Relaxed surfaces of Ba5Bi5O13 (C2)

Miller indices refer to the conventional cell with roughly a = 11.1 Å, b = 6.2 Å, c = 25.6 Å, beta = 100.7°. A slab's termination, or an adsorbate's site, needn't be the most stable one. Unless it was free, the lattice is the bulk crystal's, which may come from another functional.

A (001) slab (10 Ba, 10 Bi and 26 O atoms), relaxed in r2SCAN with the first 27 atoms held:
46
Lattice="5.9682 0 0 2.9841 5.5864 0 0 0 39.9488" pbc="T T F"
O 4.349 4.066 12.826
Ba 2.777 0.812 12.94
O 5.525 0.844 13.412
Bi 2.646 4.48 14.161
O 2.425 1.993 15.301
Ba 5.492 2.49 15.598
O 6.893 4.936 15.681
O 3.919 4.874 15.774
Bi 2.518 0.5 16.758
O 0.935 1.711 17.741
O 3.909 1.65 17.834
Ba 2.508 4.096 17.917
O 5.409 4.593 18.214
Bi 5.63 2.106 19.354
O 5.525 0.155 20.103
Ba 2.777 0.187 20.575
O 1.365 2.52 20.689
Bi 2.989 3.756 21.79
O 7.391 4.893 22.673
O 4.465 4.997 22.92
Ba 6.104 1.701 23.07
O 3.06 2.208 23.239
Bi 6.209 5.387 24.359
O 6.103 3.413 25.128
O 5.185 0.247 25.437
Ba 3.355 3.468 25.615
Bi 6.517 1.551 26.702
Ba 6.406 2.932 8.213
O 5.291 0.731 8.323
O 3.222 3.069 8.326
Bi 3.384 1.15 9.069
Ba 3.237 4.791 10.259
O 6.103 4.342 10.366
O 1.41 1.616 10.599
O 4.309 1.795 10.904
Bi 5.962 2.761 11.771
O 4.965 2.302 27.903
O 2.048 2.807 28.075
Ba 6.66 5.336 28.126
O 3.733 5.401 28.175
Bi 3.553 3.499 29.417
Ba 6.571 1.587 30.238
O 3.826 1.317 30.465
O 7.456 4.077 30.479
O 4.667 5.068 31.281
Bi 6.576 5.382 31.859
